Relaxed crystal structures

YbB12 (Fm-3m), relaxed in r2SCAN:
{"group": "Fm-3m", "cell": {"a": 7.464}, "sites": [["Yb", "4a", 0, 0, 0], ["B", "48i", 0.5, 0.1688, 0.1688]]}
